Relaxed structures from a DFT study of an adlayer of acac on Al/Rh-terminated RhAl(110)

They can include metastable forms and reference structures, such as a clean host or a free molecule. Learned potentials proposed many of the starting structures, and made any amorphous part.

A slab (Al56C10H14O4Rh56), relaxed in rev-vdW-DF2 with the first 56 atoms held:
140
Lattice="14.6469 0 0 -4.8823 12.0831 0 0 0 27.5" pbc="T T F"
Al 3.662 0 6
Al 10.985 0 6
Rh 1.221 0.863 6
Rh 8.544 0.863 6
Al 6.103 1.726 6
Al 13.426 1.726 6
Rh 3.662 2.589 6
Rh 10.985 2.589 6
Al 1.221 3.452 6
Al 8.544 3.452 6
Rh -1.221 4.315 6
Rh 6.103 4.315 6
Al 3.662 5.178 6
Al 10.985 5.178 6
Rh 1.221 6.042 6
Rh 8.544 6.042 6
Al -1.221 6.905 6
Al 6.103 6.905 6
Rh 3.662 7.768 6
Rh 10.985 7.768 6
Al 1.221 8.631 6
Al 8.544 8.631 6
Rh -1.221 9.494 6
Rh 6.103 9.494 6
Al -3.662 10.357 6
Al 3.662 10.357 6
Rh 1.221 11.22 6
Rh 8.544 11.22 6
Al 0 0 8.114
Al 7.323 0 8.114
Rh 4.882 0.863 8.114
Rh 12.206 0.863 8.114
Al 2.441 1.726 8.114
Al 9.765 1.726 8.114
Rh 0 2.589 8.114
Rh 7.323 2.589 8.114
Al 4.882 3.452 8.114
Al 12.206 3.452 8.114
Rh 2.441 4.315 8.114
Rh 9.765 4.315 8.114
Al 0 5.178 8.114
Al 7.323 5.178 8.114
Rh -2.441 6.042 8.114
Rh 4.882 6.042 8.114
Al 2.441 6.905 8.114
Al 9.765 6.905 8.114
Rh 0 7.768 8.114
Rh 7.323 7.768 8.114
Al -2.441 8.631 8.114
Al 4.882 8.631 8.114
Rh 2.441 9.494 8.114
Rh 9.765 9.494 8.114
Al 0 10.357 8.114
Al 7.323 10.357 8.114
Rh -2.441 11.22 8.114
Rh 4.882 11.22 8.114
Al 3.666 0.003 10.229
Al 10.982 0 10.228
Rh 1.225 0.858 10.164
Rh 8.539 0.862 10.175
Al 6.098 1.727 10.237
Al 13.428 1.725 10.232
Rh 3.662 2.592 10.178
Rh 10.99 2.597 10.209
Al 1.222 3.449 10.232
Al 8.536 3.452 10.237
Rh -1.215 4.31 10.232
Rh 6.099 4.311 10.184
Al 3.663 5.18 10.234
Al 10.977 5.178 10.225
Rh 1.222 6.037 10.184
Rh 8.542 6.04 10.196
Al -1.213 6.918 10.215
Al 6.099 6.901 10.23
Rh 3.662 7.767 10.18
Rh 10.977 7.775 10.204
Al 1.232 8.643 10.223
Al 8.546 8.623 10.231
Rh -1.226 9.501 10.195
Rh 6.097 9.5 10.174
Al -3.655 10.352 10.23
Al 3.661 10.356 10.236
Rh 1.224 11.226 10.181
Rh 8.538 11.225 10.163
Rh 4.877 0.87 12.244
Rh 12.193 0.854 12.229
Rh 0.016 2.565 12.225
Rh 7.31 2.571 12.244
Rh 2.45 4.323 12.24
Rh 9.717 4.366 12.223
Rh 4.88 6.042 12.243
Rh -2.48 6.136 12.152
Rh 0.031 7.804 12.191
Rh 7.299 7.776 12.225
Rh 2.452 9.504 12.246
Rh 9.747 9.524 12.208
Rh -2.437 11.24 12.227
Rh 4.877 11.213 12.242
Al 14.645 0.002 12.388
Al 2.449 1.732 12.413
Al 9.743 1.697 12.354
Al 4.879 3.456 12.431
Al 7.305 5.184 12.404
Al 2.453 6.912 12.411
Al 4.876 8.629 12.426
Al 0.004 10.377 12.402
Al 7.314 10.359 12.398
Al 2.429 12.074 12.428
Al 12.233 3.424 12.521
Al 0.055 5.179 12.456
Al 9.74 6.937 12.668
Al -2.452 8.665 12.671
O -1.022 5.204 13.988
O 11.336 3.772 14.145
O 9.901 7.033 14.521
O -2.362 8.614 14.528
C -1.198 5.508 15.241
H 7.49 7.932 15.197
C 11.288 4.288 15.335
H -0.052 7.293 15.316
H 9.171 4.358 15.481
C 9.579 7.817 15.492
C -2.908 9.098 15.588
H -1.965 10.992 15.667
H 0.821 5.842 15.832
C 12.306 5.063 15.908
C -0.154 6.353 15.888
C 8.185 7.675 16.021
C 10.452 8.767 16.045
C 10.023 4.008 16.086
H 9.899 2.92 16.208
H 7.98 6.624 16.276
C -2.087 10.113 16.326
H -1.075 9.716 16.501
H 12.165 5.388 16.938
H -0.392 6.578 16.935
H 7.982 8.319 16.885
H 10.094 9.308 16.92
H 10.004 4.494 17.069
H -2.537 10.426 17.275

A slab (Al56C10H14O4Rh56), relaxed in rev-vdW-DF2 with the first 56 atoms held:
140
Lattice="14.6469 0 0 -4.8823 12.0831 0 0 0 27.5" pbc="T T F"
Al 3.662 0 6
Al 10.985 0 6
Rh 1.221 0.863 6
Rh 8.544 0.863 6
Al 6.103 1.726 6
Al 13.426 1.726 6
Rh 3.662 2.589 6
Rh 10.985 2.589 6
Al 1.221 3.452 6
Al 8.544 3.452 6
Rh -1.221 4.315 6
Rh 6.103 4.315 6
Al 3.662 5.178 6
Al 10.985 5.178 6
Rh 1.221 6.042 6
Rh 8.544 6.042 6
Al -1.221 6.905 6
Al 6.103 6.905 6
Rh 3.662 7.768 6
Rh 10.985 7.768 6
Al 1.221 8.631 6
Al 8.544 8.631 6
Rh -1.221 9.494 6
Rh 6.103 9.494 6
Al -3.662 10.357 6
Al 3.662 10.357 6
Rh 1.221 11.22 6
Rh 8.544 11.22 6
Al 0 0 8.114
Al 7.323 0 8.114
Rh 4.882 0.863 8.114
Rh 12.206 0.863 8.114
Al 2.441 1.726 8.114
Al 9.765 1.726 8.114
Rh 0 2.589 8.114
Rh 7.323 2.589 8.114
Al 4.882 3.452 8.114
Al 12.206 3.452 8.114
Rh 2.441 4.315 8.114
Rh 9.765 4.315 8.114
Al 0 5.178 8.114
Al 7.323 5.178 8.114
Rh -2.441 6.042 8.114
Rh 4.882 6.042 8.114
Al 2.441 6.905 8.114
Al 9.765 6.905 8.114
Rh 0 7.768 8.114
Rh 7.323 7.768 8.114
Al -2.441 8.631 8.114
Al 4.882 8.631 8.114
Rh 2.441 9.494 8.114
Rh 9.765 9.494 8.114
Al 0 10.357 8.114
Al 7.323 10.357 8.114
Rh -2.441 11.22 8.114
Rh 4.882 11.22 8.114
Al 3.663 0.005 10.232
Al 10.974 0.008 10.225
Rh 1.22 0.862 10.164
Rh 8.535 0.861 10.178
Al 6.097 1.726 10.235
Al 13.42 1.736 10.227
Rh 3.664 2.586 10.174
Rh 10.984 2.588 10.186
Al 8.528 3.442 10.217
Al 1.225 3.46 10.229
Rh -1.207 4.299 10.205
Rh 6.1 4.318 10.175
Al 3.664 5.18 10.226
Al 10.984 5.163 10.213
Rh 1.226 6.036 10.192
Rh 8.548 6.061 10.209
Al -1.204 6.901 10.207
Al 6.101 6.903 10.231
Rh 3.667 7.771 10.174
Al 1.234 8.64 10.213
Rh -1.239 9.496 10.203
Rh 6.104 9.496 10.175
Al 3.659 10.361 10.231
Rh 1.217 11.223 10.178
Rh 8.56 11.202 10.182
Rh 10.958 7.802 10.266
Al 8.551 8.635 10.267
Al -3.669 10.35 10.258
Rh -2.416 6.022 12.138
Rh 4.88 0.874 12.246
Rh 12.185 0.883 12.223
Rh 0.016 2.601 12.219
Rh 7.306 2.576 12.241
Rh 2.458 4.325 12.227
Rh 9.725 4.28 12.195
Rh 4.88 6.037 12.237
Rh 0.044 7.793 12.182
Rh 7.276 7.787 12.237
Rh 2.448 9.508 12.238
Rh 4.862 11.224 12.237
Rh -2.454 11.255 12.221
Al 7.313 0.004 12.444
Al -0.025 0.076 12.365
Al 9.741 1.706 12.413
Al 2.447 1.75 12.405
Al 4.882 3.454 12.431
Al 7.306 5.156 12.384
Al 2.468 6.912 12.39
Al 4.849 8.641 12.399
Rh 9.661 9.621 12.437
Al 0.017 10.382 12.38
Al 7.259 10.425 12.35
Al 9.806 6.822 12.505
Al -2.396 8.585 12.49
Al 12.197 3.425 12.595
Al 0.042 5.177 12.638
O 12.305 3.951 14.35
O 9.901 7.266 14.284
O -0.102 5.595 14.425
H 7.269 7.838 14.421
C 9.353 8.484 14.427
O -2.307 8.773 14.384
C 10.147 9.68 14.636
C -3.098 9.628 14.922
C 7.973 8.455 15.037
H 9.615 10.502 15.12
H 9.84 4.591 15.171
H 7.537 9.452 15.184
C 11.943 4.588 15.408
C -0.639 5.987 15.526
H 0.173 7.943 15.644
H -1.546 10.911 15.645
C 10.576 4.293 15.941
C -1.868 5.529 16.023
H 8.039 7.929 16.007
C -2.517 10.516 15.98
H 10.457 3.209 16.091
H -3.187 11.342 16.245
C 0.134 7.036 16.271
H 1.171 6.698 16.412
H 10.36 4.831 16.871
H -2.227 5.983 16.946
H -2.332 9.906 16.881
H -0.314 7.282 17.241

A slab (Al56C15H21O6Rh56), relaxed in rev-vdW-DF2 with the first 56 atoms held:
154
Lattice="14.6469 0 0 -4.8823 12.0831 0 0 0 27.5" pbc="T T F"
Al 3.662 0 6
Al 10.985 0 6
Rh 1.221 0.863 6
Rh 8.544 0.863 6
Al 6.103 1.726 6
Al 13.426 1.726 6
Rh 3.662 2.589 6
Rh 10.985 2.589 6
Al 1.221 3.452 6
Al 8.544 3.452 6
Rh -1.221 4.315 6
Rh 6.103 4.315 6
Al 3.662 5.178 6
Al 10.985 5.178 6
Rh 1.221 6.042 6
Rh 8.544 6.042 6
Al -1.221 6.905 6
Al 6.103 6.905 6
Rh 3.662 7.768 6
Rh 10.985 7.768 6
Al 1.221 8.631 6
Al 8.544 8.631 6
Rh -1.221 9.494 6
Rh 6.103 9.494 6
Al -3.662 10.357 6
Al 3.662 10.357 6
Rh 1.221 11.22 6
Rh 8.544 11.22 6
Al 0 0 8.114
Al 7.323 0 8.114
Rh 4.882 0.863 8.114
Rh 12.206 0.863 8.114
Al 2.441 1.726 8.114
Al 9.765 1.726 8.114
Rh 0 2.589 8.114
Rh 7.323 2.589 8.114
Al 4.882 3.452 8.114
Al 12.206 3.452 8.114
Rh 2.441 4.315 8.114
Rh 9.765 4.315 8.114
Al 0 5.178 8.114
Al 7.323 5.178 8.114
Rh -2.441 6.042 8.114
Rh 4.882 6.042 8.114
Al 2.441 6.905 8.114
Al 9.765 6.905 8.114
Rh 0 7.768 8.114
Rh 7.323 7.768 8.114
Al -2.441 8.631 8.114
Al 4.882 8.631 8.114
Rh 2.441 9.494 8.114
Rh 9.765 9.494 8.114
Al 0 10.357 8.114
Al 7.323 10.357 8.114
Rh -2.441 11.22 8.114
Rh 4.882 11.22 8.114
Al 10.987 0.004 10.228
Rh 1.224 0.867 10.191
Rh 8.543 0.86 10.194
Al 6.113 1.729 10.219
Al 13.417 1.721 10.22
Rh 3.662 2.591 10.209
Rh 10.984 2.589 10.178
Al 1.212 3.45 10.22
Al 8.554 3.461 10.221
Rh -1.22 4.322 10.193
Rh 6.099 4.315 10.19
Al 3.668 5.183 10.219
Al 10.982 5.174 10.226
Rh 1.216 6.05 10.213
Rh 8.546 6.046 10.178
Al -1.227 6.895 10.221
Al 6.115 6.912 10.22
Rh 3.662 7.762 10.185
Rh 10.978 7.769 10.172
Al 1.222 8.631 10.219
Al 8.543 8.631 10.235
Rh -1.222 9.502 10.186
Rh 6.108 9.495 10.174
Al -3.675 10.352 10.22
Al 3.668 10.366 10.222
Rh 1.225 11.215 10.217
Rh 8.541 11.217 10.177
Al -1.226 12.078 10.219
Rh 4.873 0.877 12.163
Rh 12.203 0.855 12.239
Rh -0.032 2.574 12.199
Rh 7.349 2.62 12.201
Rh 2.429 4.327 12.164
Rh 9.771 4.322 12.241
Rh 12.182 6.032 12.221
Rh 4.91 6.072 12.201
Rh -0.031 7.78 12.184
Rh 7.333 7.778 12.242
Rh 2.459 9.496 12.189
Rh 9.754 9.483 12.242
Rh -2.478 11.207 12.199
Rh 4.901 11.233 12.226
Al 9.784 1.738 12.415
Al 12.189 3.441 12.412
Al 7.348 5.197 12.4
Al 9.76 6.902 12.44
Al -2.468 8.612 12.375
Al 4.904 8.651 12.381
Al 7.326 10.359 12.44
Al 9.741 12.066 12.394
Al 7.358 0.011 12.577
Al 2.429 1.716 12.586
Al 4.9 3.467 12.56
Al -0.022 5.167 12.621
Al 2.455 6.913 12.57
Al -0.01 10.349 12.579
O 6.985 0.026 14.387
O 2.372 1.808 14.437
O 4.659 3.442 14.395
O 2.298 6.903 14.416
O -0.149 10.468 14.424
O 0.051 5.198 14.478
H 7.199 2.537 15.213
H 4.828 5.965 15.215
H 2.382 9.443 15.234
C 6.455 0.566 15.426
C 4.116 3.983 15.429
C 1.734 7.435 15.443
H 0.006 2.326 15.515
C 2.119 2.478 15.505
C -0.219 5.866 15.542
H -2.523 10.954 15.512
C -0.41 11.13 15.495
H 12.319 5.701 15.576
C 5.269 0.085 16.002
C 7.165 1.756 15.996
C 2.927 3.511 16.004
C 4.819 5.18 15.995
C 0.559 6.933 16.023
C 2.403 8.652 16.008
H 8.21 1.493 16.22
C 0.843 2.112 16.205
H 5.873 4.935 16.201
H 3.466 8.438 16.204
C -1.68 10.741 16.195
C -1.481 5.474 16.251
H 0.819 1.029 16.396
H -1.499 4.386 16.412
H -1.688 9.653 16.367
H 4.916 0.585 16.904
H 6.675 2.154 16.893
H 2.576 4.022 16.9
H 4.338 5.569 16.901
H 0.203 7.433 16.925
H 1.919 9.025 16.919
H 0.698 2.661 17.144
H -1.827 11.273 17.142
H -1.62 5.998 17.204

A slab (Al56C15H21O6Rh56), relaxed in rev-vdW-DF2 with the first 56 atoms held:
154
Lattice="14.6469 0 0 -4.8823 12.0831 0 0 0 27.5" pbc="T T F"
Al 3.662 0 6
Al 10.985 0 6
Rh 1.221 0.863 6
Rh 8.544 0.863 6
Al 6.103 1.726 6
Al 13.426 1.726 6
Rh 3.662 2.589 6
Rh 10.985 2.589 6
Al 1.221 3.452 6
Al 8.544 3.452 6
Rh -1.221 4.315 6
Rh 6.103 4.315 6
Al 3.662 5.178 6
Al 10.985 5.178 6
Rh 1.221 6.042 6
Rh 8.544 6.042 6
Al -1.221 6.905 6
Al 6.103 6.905 6
Rh 3.662 7.768 6
Rh 10.985 7.768 6
Al 1.221 8.631 6
Al 8.544 8.631 6
Rh -1.221 9.494 6
Rh 6.103 9.494 6
Al -3.662 10.357 6
Al 3.662 10.357 6
Rh 1.221 11.22 6
Rh 8.544 11.22 6
Al 0 0 8.114
Al 7.323 0 8.114
Rh 4.882 0.863 8.114
Rh 12.206 0.863 8.114
Al 2.441 1.726 8.114
Al 9.765 1.726 8.114
Rh 0 2.589 8.114
Rh 7.323 2.589 8.114
Al 4.882 3.452 8.114
Al 12.206 3.452 8.114
Rh 2.441 4.315 8.114
Rh 9.765 4.315 8.114
Al 0 5.178 8.114
Al 7.323 5.178 8.114
Rh -2.441 6.042 8.114
Rh 4.882 6.042 8.114
Al 2.441 6.905 8.114
Al 9.765 6.905 8.114
Rh 0 7.768 8.114
Rh 7.323 7.768 8.114
Al -2.441 8.631 8.114
Al 4.882 8.631 8.114
Rh 2.441 9.494 8.114
Rh 9.765 9.494 8.114
Al 0 10.357 8.114
Al 7.323 10.357 8.114
Rh -2.441 11.22 8.114
Rh 4.882 11.22 8.114
Rh 8.551 0.84 10.196
Rh 1.217 0.869 10.192
Al 6.102 1.733 10.211
Al 13.428 1.727 10.222
Rh 3.651 2.597 10.204
Rh 10.986 2.591 10.174
Al 1.217 3.445 10.222
Al 8.55 3.466 10.212
Rh -1.223 4.323 10.169
Rh 6.097 4.315 10.174
Al 3.657 5.168 10.209
Al 10.991 5.182 10.231
Rh 8.56 6.032 10.163
Rh 1.213 6.051 10.157
Al -1.223 6.906 10.224
Al 6.107 6.904 10.209
Rh 3.673 7.777 10.192
Rh 10.991 7.76 10.169
Al 1.217 8.636 10.228
Al 8.546 8.631 10.22
Rh -1.21 9.494 10.197
Al -3.667 10.355 10.209
Rh 1.225 11.222 10.219
Rh 8.523 11.216 10.212
Al -1.229 12.078 10.212
Rh 6.086 9.523 10.278
Al 3.674 10.364 10.256
Al 6.096 12.077 10.264
Rh 4.834 0.905 12.155
Rh 12.208 0.911 12.231
Rh -0.011 2.599 12.221
Rh 7.32 2.645 12.182
Rh 2.412 4.327 12.195
Rh 9.777 4.336 12.242
Rh -2.436 6.043 12.242
Rh 4.88 6.012 12.186
Rh 7.358 7.716 12.19
Rh -0.011 7.752 12.228
Rh 2.429 9.502 12.204
Rh 9.791 9.477 12.215
Rh -2.47 11.216 12.19
Al 9.729 1.808 12.333
Al 2.425 6.889 12.344
Al 12.209 3.486 12.395
Al -0.002 5.179 12.405
Al 7.334 5.181 12.386
Al 9.784 6.903 12.423
Al -2.445 8.614 12.388
Rh 4.804 11.362 12.432
Al -4.878 12.08 12.372
Al 7.276 0.058 12.521
Al 4.926 8.563 12.505
Al 4.859 3.46 12.633
Al -0.016 10.334 12.589
Al 7.401 10.274 12.558
Al 2.414 1.733 12.673
O 6.686 0.189 14.277
O 6.924 10.362 14.324
H 12.156 0.943 14.44
O 4.634 8.577 14.384
O -0.336 10.565 14.398
C 5.964 11.285 14.445
O 2.426 1.667 14.537
O 4.713 3.366 14.488
C 4.568 10.951 14.627
C 4.109 9.624 14.906
C 11.329 0.5 15.049
H 3.973 11.736 15.091
H 10.536 1.251 15.168
H 7.163 2.576 15.213
H 4.665 5.975 15.172
C 6.243 0.665 15.388
C 4.101 3.952 15.457
C -0.561 11.169 15.509
H 0.032 2.274 15.57
C 2.141 2.385 15.564
H 2.316 8.66 15.565
H -2.66 10.883 15.613
C 3.044 9.396 15.939
C 5.115 0.127 16.02
H 11.777 0.269 16.033
C 7.006 1.807 15.989
C 2.904 3.475 16.016
C 4.727 5.212 15.973
H 5.8 5.052 16.16
H 2.527 10.32 16.223
H 8.005 1.463 16.307
C 0.861 2.029 16.262
C -1.778 10.705 16.253
H 0.815 0.943 16.432
H -1.722 9.617 16.413
H 3.523 8.962 16.834
H 6.491 2.246 16.853
H 2.515 4.019 16.876
H 4.237 5.598 16.875
H 4.806 0.575 16.964
H 0.718 2.569 17.206
H -1.909 11.217 17.214

A slab (Al56C15H21O6Rh56), relaxed in rev-vdW-DF2 with the first 56 atoms held:
154
Lattice="14.6469 0 0 -4.8823 12.0831 0 0 0 27.5" pbc="T T F"
Al 3.662 0 6
Al 10.985 0 6
Rh 1.221 0.863 6
Rh 8.544 0.863 6
Al 6.103 1.726 6
Al 13.426 1.726 6
Rh 3.662 2.589 6
Rh 10.985 2.589 6
Al 1.221 3.452 6
Al 8.544 3.452 6
Rh -1.221 4.315 6
Rh 6.103 4.315 6
Al 3.662 5.178 6
Al 10.985 5.178 6
Rh 1.221 6.042 6
Rh 8.544 6.042 6
Al -1.221 6.905 6
Al 6.103 6.905 6
Rh 3.662 7.768 6
Rh 10.985 7.768 6
Al 1.221 8.631 6
Al 8.544 8.631 6
Rh -1.221 9.494 6
Rh 6.103 9.494 6
Al -3.662 10.357 6
Al 3.662 10.357 6
Rh 1.221 11.22 6
Rh 8.544 11.22 6
Al 0 0 8.114
Al 7.323 0 8.114
Rh 4.882 0.863 8.114
Rh 12.206 0.863 8.114
Al 2.441 1.726 8.114
Al 9.765 1.726 8.114
Rh 0 2.589 8.114
Rh 7.323 2.589 8.114
Al 4.882 3.452 8.114
Al 12.206 3.452 8.114
Rh 2.441 4.315 8.114
Rh 9.765 4.315 8.114
Al 0 5.178 8.114
Al 7.323 5.178 8.114
Rh -2.441 6.042 8.114
Rh 4.882 6.042 8.114
Al 2.441 6.905 8.114
Al 9.765 6.905 8.114
Rh 0 7.768 8.114
Rh 7.323 7.768 8.114
Al -2.441 8.631 8.114
Al 4.882 8.631 8.114
Rh 2.441 9.494 8.114
Rh 9.765 9.494 8.114
Al 0 10.357 8.114
Al 7.323 10.357 8.114
Rh -2.441 11.22 8.114
Rh 4.882 11.22 8.114
Al 3.663 -0.001 10.219
Al 10.983 0 10.235
Rh 1.219 0.871 10.186
Rh 8.548 0.864 10.175
Al 6.109 1.735 10.222
Al 13.412 1.72 10.22
Rh 3.666 2.583 10.217
Rh 10.981 2.585 10.177
Al 1.215 3.447 10.219
Al 8.545 3.455 10.228
Rh -1.217 4.318 10.191
Rh 6.102 4.312 10.193
Al 3.671 5.181 10.219
Al 10.975 5.172 10.22
Rh 1.221 6.042 10.209
Rh 8.543 6.04 10.178
Al -1.229 6.901 10.219
Al 6.113 6.912 10.221
Rh 3.658 7.767 10.19
Rh 10.986 7.773 10.194
Al 1.226 8.634 10.22
Al 8.54 8.626 10.227
Rh -1.224 9.501 10.213
Rh 6.105 9.497 10.178
Al -3.668 10.346 10.221
Al 3.674 10.364 10.22
Rh 1.221 11.214 10.185
Rh 8.537 11.22 10.172
Rh 4.9 0.863 12.19
Rh 12.194 0.851 12.242
Rh -0.038 2.574 12.197
Rh 7.34 2.603 12.228
Rh 2.431 4.328 12.162
Rh 9.76 4.306 12.239
Rh 12.175 6.023 12.199
Rh 4.907 6.073 12.201
Rh -0.014 7.775 12.164
Rh 7.33 7.774 12.241
Rh 2.469 9.524 12.202
Rh 9.74 9.482 12.221
Rh -2.472 11.228 12.184
Rh 4.891 11.229 12.242
Al 7.345 0.02 12.383
Al 9.765 1.727 12.44
Al 12.18 3.434 12.393
Al 7.341 5.19 12.417
Al 9.746 6.891 12.41
Al 4.906 8.649 12.401
Al 7.318 10.353 12.441
Al 9.737 12.061 12.373
Al 2.43 1.715 12.573
Al 4.918 3.463 12.572
Al -0.012 5.167 12.588
Al 2.458 6.92 12.555
Al -2.464 8.618 12.624
Al 0.015 10.364 12.562
O 2.248 1.811 14.415
O 4.488 3.461 14.37
O -0.089 5.22 14.44
O 2.184 6.868 14.385
O -0.196 10.299 14.4
O -2.438 8.593 14.483
H 4.753 0.765 15.184
H 4.706 5.966 15.201
H 2.335 9.395 15.184
C 3.971 3.992 15.419
C 1.648 7.408 15.422
C -0.748 10.836 15.432
C 2.008 2.449 15.506
C -0.321 5.867 15.525
H -0.101 2.225 15.575
H 12.219 5.652 15.601
C -2.669 9.233 15.571
H 9.875 9.008 15.704
C 2.8 3.491 16.011
C 4.677 5.186 15.985
C 0.477 6.914 16.016
C 2.337 8.619 15.973
C -1.899 10.312 16.04
C -0.09 12.071 15.97
C 0.765 2.022 16.231
H 5.725 4.928 16.205
H 3.394 8.389 16.18
H 0.977 11.875 16.16
C -1.564 5.458 16.262
C 10.76 8.793 16.331
H 0.787 0.932 16.387
H -1.548 4.372 16.442
H 10.782 7.702 16.471
H 4.311 0.369 16.88
H 2.458 3.975 16.926
H 4.189 5.582 16.884
H 0.134 7.412 16.923
H 1.853 9.011 16.877
H -2.238 10.797 16.955
H 0.632 2.536 17.191
H -1.694 5.992 17.211
H 10.654 9.294 17.301

A slab (Al56C15H21O6Rh56), relaxed in rev-vdW-DF2 with the first 56 atoms held:
154
Lattice="14.6469 0 0 -4.8823 12.0831 0 0 0 27.5" pbc="T T F"
Al 3.662 0 6
Al 10.985 0 6
Rh 1.221 0.863 6
Rh 8.544 0.863 6
Al 6.103 1.726 6
Al 13.426 1.726 6
Rh 3.662 2.589 6
Rh 10.985 2.589 6
Al 1.221 3.452 6
Al 8.544 3.452 6
Rh -1.221 4.315 6
Rh 6.103 4.315 6
Al 3.662 5.178 6
Al 10.985 5.178 6
Rh 1.221 6.042 6
Rh 8.544 6.042 6
Al -1.221 6.905 6
Al 6.103 6.905 6
Rh 3.662 7.768 6
Rh 10.985 7.768 6
Al 1.221 8.631 6
Al 8.544 8.631 6
Rh -1.221 9.494 6
Rh 6.103 9.494 6
Al -3.662 10.357 6
Al 3.662 10.357 6
Rh 1.221 11.22 6
Rh 8.544 11.22 6
Al 0 0 8.114
Al 7.323 0 8.114
Rh 4.882 0.863 8.114
Rh 12.206 0.863 8.114
Al 2.441 1.726 8.114
Al 9.765 1.726 8.114
Rh 0 2.589 8.114
Rh 7.323 2.589 8.114
Al 4.882 3.452 8.114
Al 12.206 3.452 8.114
Rh 2.441 4.315 8.114
Rh 9.765 4.315 8.114
Al 0 5.178 8.114
Al 7.323 5.178 8.114
Rh -2.441 6.042 8.114
Rh 4.882 6.042 8.114
Al 2.441 6.905 8.114
Al 9.765 6.905 8.114
Rh 0 7.768 8.114
Rh 7.323 7.768 8.114
Al -2.441 8.631 8.114
Al 4.882 8.631 8.114
Rh 2.441 9.494 8.114
Rh 9.765 9.494 8.114
Al 0 10.357 8.114
Al 7.323 10.357 8.114
Rh -2.441 11.22 8.114
Rh 4.882 11.22 8.114
Al 3.672 0.006 10.22
Rh 1.217 0.859 10.191
Rh 8.545 0.866 10.194
Al 6.101 1.722 10.228
Al 13.431 1.731 10.219
Rh 3.666 2.592 10.177
Rh 10.982 2.594 10.216
Al 8.538 3.443 10.222
Al 1.234 3.458 10.22
Rh -1.219 4.307 10.186
Rh 6.098 4.314 10.174
Al 3.663 5.178 10.235
Al 10.984 5.179 10.219
Rh 1.228 6.04 10.172
Rh 8.544 6.047 10.185
Al -1.214 6.915 10.22
Al 6.091 6.897 10.22
Rh 3.66 7.764 10.178
Rh 10.99 7.759 10.213
Al 1.225 8.635 10.226
Al 8.538 8.627 10.219
Rh -1.221 9.488 10.193
Rh 6.107 9.494 10.19
Al 3.652 10.349 10.221
Al -3.654 10.359 10.22
Rh 1.221 11.22 10.178
Rh 8.544 11.219 10.209
Al 6.093 12.081 10.219
Rh 12.216 0.849 12.163
Rh 4.886 0.871 12.239
Rh 0.038 2.602 12.198
Rh 7.306 2.576 12.226
Rh 2.453 4.325 12.242
Rh 9.747 4.312 12.188
Rh -2.409 6.029 12.183
Rh 4.873 6.031 12.242
Rh 7.296 7.738 12.201
Rh 0.026 7.777 12.22
Rh 2.435 9.487 12.241
Rh 9.777 9.481 12.164
Rh -2.409 11.235 12.199
Rh 4.857 11.19 12.201
Al 2.465 1.742 12.395
Al 4.881 3.45 12.44
Al 0.027 5.197 12.374
Al 7.302 5.159 12.38
Al 2.447 6.907 12.44
Al 4.859 8.612 12.399
Al 0.018 10.369 12.412
Al 2.423 12.071 12.416
Al 0.013 0.009 12.586
Al 9.732 1.716 12.582
Al 12.217 3.46 12.578
Al 9.752 6.897 12.572
Al -2.418 8.643 12.617
Al 7.306 10.342 12.56
O 10.099 1.7 14.394
O 12.352 3.345 14.423
O 9.9 6.882 14.419
O 7.542 10.368 14.396
O -4.812 11.993 14.438
O -2.505 8.594 14.472
H 7.374 7.838 15.202
H 5.004 11.272 15.216
H 9.818 4.348 15.261
C 10.64 1.157 15.426
C 10.469 6.357 15.446
C 8.088 9.817 15.423
C 12.628 2.671 15.484
H 0.094 2.828 15.47
C -2.215 7.915 15.524
H -0.104 8.053 15.51
C -4.554 11.313 15.498
H -2.441 11.452 15.492
C 11.834 1.631 15.991
C 9.797 5.148 16.025
C 11.654 6.852 16.013
C 7.383 8.62 15.985
C 9.282 10.28 15.995
C 5.05 12.051 16.001
H 8.89 0.235 16.236
C -0.737 3.046 16.167
H 8.735 5.367 16.218
C -0.932 8.287 16.206
H 6.33 8.865 16.192
C -3.271 11.665 16.192
H -0.716 4.132 16.344
H 1.644 0.663 16.392
H -0.896 9.374 16.372
H 12.197 1.122 16.884
H 10.28 4.785 16.941
H 12.018 6.348 16.909
H 7.864 8.227 16.89
H 9.638 9.76 16.885
H 5.547 11.65 16.892
H -0.58 2.507 17.109
H -3.121 11.106 17.124
H -0.777 7.754 17.153
